Relaxed structures: I4/mmm VNi3(001) on F-43m BN(110)

3 cells of VNi3(001) on 4 of BN(110), with [110] along [1-10]; the film is strained by +3.6% and −2.3% in the plane and −0.6% along its normal. The learned potential PET-MAD placed the film on the substrate, for up to three pairs of terminations. DFT then relaxed up to 6 Å on each side of the interface, with the rest of the substrate held and the rest of the film rigid, and the same atoms of each slab alone.

The strained slab of I4/mmm VNi3(001) alone (36 Ni and 12 V atoms), relaxed in r2SCAN+rVV10:
48
Lattice="-5.1061 0 0 -2.5531 -7.2211 0 0 0 25.6" pbc="T T F"
V -3.828 -6.161 6.681
V -6.382 -3.754 6.681
V -3.827 -1.348 6.681
Ni -6.383 -6.163 6.761
Ni -3.831 -3.756 6.761
Ni -1.277 -1.349 6.761
Ni -5.107 -4.959 8.438
Ni -2.553 -4.959 8.44
Ni -5.106 -2.552 8.44
Ni -2.554 -2.552 8.438
Ni -5.107 -0.145 8.438
Ni -2.553 -0.145 8.44
V -6.384 -6.163 10.232
Ni -3.83 -6.162 10.206
Ni -6.383 -3.755 10.206
V -3.831 -3.756 10.232
Ni -3.83 -1.349 10.206
V -1.277 -1.349 10.232
Ni -5.107 -4.959 11.972
Ni -2.554 -4.959 11.972
Ni -5.107 -2.552 11.972
Ni -2.554 -2.552 11.972
Ni -5.107 -0.145 11.972
Ni -2.554 -0.145 11.972
Ni -6.383 -6.163 13.738
V -3.83 -6.163 13.738
V -6.383 -3.756 13.738
Ni -3.83 -3.756 13.738
V -3.83 -1.349 13.738
Ni -1.277 -1.349 13.738
Ni -5.106 -4.959 15.482
Ni -2.554 -4.959 15.482
Ni -5.107 -2.552 15.482
Ni -2.553 -2.552 15.482
Ni -5.106 -0.145 15.482
Ni -2.554 -0.145 15.482
V -6.381 -6.162 17.267
Ni -3.83 -6.163 17.259
Ni -6.383 -3.756 17.259
V -3.828 -3.755 17.267
Ni -3.83 -1.348 17.259
V -1.275 -1.348 17.267
Ni -5.105 -4.959 18.899
Ni -2.551 -4.96 18.899
Ni -5.105 -2.553 18.899
Ni -2.552 -2.552 18.899
Ni -5.105 -0.145 18.899
Ni -2.551 -0.146 18.899

The interface (44 B, 44 N, 36 Ni and 12 V atoms), relaxed in r2SCAN+rVV10:
136
Lattice="-5.1061 0 0 -2.5531 -7.2211 0 0 0 40.32" pbc="T T F"
N -6.383 -4.457 6.785
N -3.83 -4.457 6.785
N -3.83 -0.846 6.785
N -1.277 -0.846 6.785
B -5.107 -3.8 7.004
B -2.554 -3.8 7.004
B -5.107 -0.19 7.004
B -2.554 -0.19 7.004
N -5.106 -6.298 8.026
N -2.553 -6.298 8.026
B -6.383 -5.42 8.008
B -3.83 -5.42 8.008
N -5.106 -2.687 8.026
N -2.553 -2.687 8.026
B -3.83 -1.809 8.008
B -1.277 -1.809 8.008
N -6.383 -4.515 9.333
N -3.83 -4.515 9.333
B -5.106 -3.614 9.349
B -2.553 -3.614 9.349
N -3.83 -0.904 9.333
N -1.277 -0.904 9.333
B -5.106 -0.004 9.349
B -2.553 -0.004 9.349
N -5.106 -6.319 10.601
N -2.553 -6.319 10.601
B -6.383 -5.416 10.601
B -3.83 -5.416 10.601
N -5.106 -2.708 10.601
N -2.553 -2.708 10.601
B -3.83 -1.805 10.601
B -1.276 -1.805 10.601
N -6.383 -4.513 11.878
N -3.83 -4.513 11.878
B -5.106 -3.611 11.878
B -2.553 -3.611 11.878
N -3.83 -0.903 11.878
N -1.277 -0.903 11.878
B -2.553 0 11.878
B 0 0 11.878
N -5.106 -6.319 13.155
N -2.553 -6.319 13.155
B -6.383 -5.416 13.155
B -3.83 -5.416 13.155
N -5.106 -2.708 13.155
N -2.553 -2.708 13.155
B -3.83 -1.805 13.155
B -1.276 -1.805 13.155
N -6.383 -4.513 14.431
N -3.83 -4.513 14.431
B -5.106 -3.611 14.431
B -2.553 -3.611 14.431
N -3.83 -0.903 14.431
N -1.277 -0.903 14.431
B -2.553 0 14.431
B 0 0 14.431
N -5.106 -6.319 15.708
N -2.553 -6.319 15.708
B -6.383 -5.416 15.708
B -3.83 -5.416 15.708
N -5.106 -2.708 15.708
N -2.553 -2.708 15.708
B -3.83 -1.805 15.708
B -1.276 -1.805 15.708
N -6.384 -4.506 16.981
N -3.83 -4.507 16.98
B -5.107 -3.611 16.983
B -2.554 -3.609 16.982
N -3.83 -0.91 16.979
N -1.276 -0.91 16.979
B -5.106 -0.006 16.977
B -2.553 -0.009 16.976
N -2.552 -6.289 18.248
N -5.105 -6.29 18.254
B -6.383 -5.424 18.254
B -3.827 -5.423 18.254
N -5.106 -2.716 18.291
N -2.553 -2.714 18.289
B -3.831 -1.826 18.286
B -1.275 -1.825 18.287
B -2.553 -0.065 19.425
B -5.105 -0.04 19.448
N -6.384 -4.524 19.542
N -3.829 -4.524 19.543
B -5.106 -3.722 19.466
B -2.554 -3.714 19.464
N -3.831 -0.843 19.451
N -1.274 -0.841 19.451
Ni -6.407 -5.875 21.148
Ni -3.805 -5.874 21.151
Ni -3.827 -3.417 21.254
Ni -1.28 -3.418 21.254
Ni -3.831 -1.055 21.353
Ni -1.271 -1.056 21.354
Ni -5.106 -4.667 22.935
V -5.103 -7.034 22.978
Ni -2.55 -6.993 22.956
V -2.55 -4.664 23.008
Ni -2.554 -2.278 22.985
V -5.106 -2.241 23.018
Ni -6.376 -5.846 24.755
Ni -3.832 -5.847 24.755
Ni -3.832 -3.45 24.757
Ni -1.272 -3.45 24.757
Ni -3.827 -1.03 24.751
Ni -1.276 -1.03 24.75
Ni -5.105 -7.052 26.509
V -2.552 -7.052 26.509
V -5.105 -4.645 26.509
Ni -2.552 -4.645 26.509
Ni -5.105 -2.238 26.509
V -2.552 -2.238 26.509
Ni -6.381 -5.849 28.276
Ni -3.828 -5.849 28.276
Ni -3.828 -3.442 28.276
Ni -1.275 -3.442 28.276
Ni -3.828 -1.035 28.276
Ni -1.275 -1.035 28.276
V -5.107 -7.052 30.017
Ni -2.55 -7.051 30.032
Ni -5.103 -4.644 30.032
V -2.554 -4.644 30.017
V -5.107 -2.238 30.017
Ni -2.55 -2.237 30.032
Ni -6.379 -5.849 31.803
Ni -3.828 -5.848 31.803
Ni -3.826 -3.442 31.803
Ni -1.275 -3.441 31.803
Ni -3.828 -1.034 31.803
Ni -1.273 -1.035 31.803
Ni -5.103 -7.052 33.501
V -2.547 -7.05 33.547
V -5.101 -4.643 33.547
Ni -2.55 -4.644 33.501
Ni -5.103 -2.237 33.501
V -2.547 -2.236 33.547

The strained slab of I4/mmm VNi3(001) alone (36 Ni and 12 V atoms), relaxed in r2SCAN+rVV10:
48
Lattice="-5.1061 0 0 -2.5531 -7.2211 0 0 0 25.6" pbc="T T F"
Ni -6.384 -5.539 6.698
Ni -3.831 -5.54 6.694
Ni -3.83 -3.132 6.698
Ni -1.277 -3.132 6.694
Ni -3.83 -0.725 6.694
Ni -1.277 -0.725 6.698
V -5.108 -6.743 8.346
Ni -2.554 -6.743 8.314
Ni -5.107 -4.336 8.314
V -2.555 -4.336 8.346
V -5.106 -1.929 8.346
Ni -2.554 -1.929 8.314
Ni -6.384 -5.539 10.117
Ni -3.831 -5.539 10.115
Ni -3.83 -3.132 10.117
Ni -1.277 -3.132 10.115
Ni -3.83 -0.725 10.115
Ni -1.277 -0.725 10.117
Ni -5.107 -6.743 11.862
V -2.554 -6.743 11.862
V -5.107 -4.336 11.862
Ni -2.554 -4.336 11.862
Ni -5.107 -1.929 11.862
V -2.554 -1.929 11.862
Ni -6.384 -5.539 13.628
Ni -3.831 -5.539 13.628
Ni -3.831 -3.132 13.628
Ni -1.278 -3.132 13.628
Ni -3.83 -0.725 13.628
Ni -1.278 -0.725 13.628
V -5.109 -6.742 15.37
Ni -2.552 -6.741 15.385
Ni -5.105 -4.334 15.385
V -2.556 -4.335 15.37
V -5.109 -1.928 15.37
Ni -2.552 -1.927 15.385
Ni -6.381 -5.54 17.155
Ni -3.83 -5.539 17.156
Ni -3.828 -3.132 17.155
Ni -1.277 -3.132 17.156
Ni -3.83 -0.725 17.156
Ni -1.275 -0.725 17.155
Ni -5.106 -6.742 18.853
V -2.55 -6.741 18.899
V -5.103 -4.334 18.899
Ni -2.553 -4.335 18.853
Ni -5.106 -1.928 18.853
V -2.55 -1.927 18.899
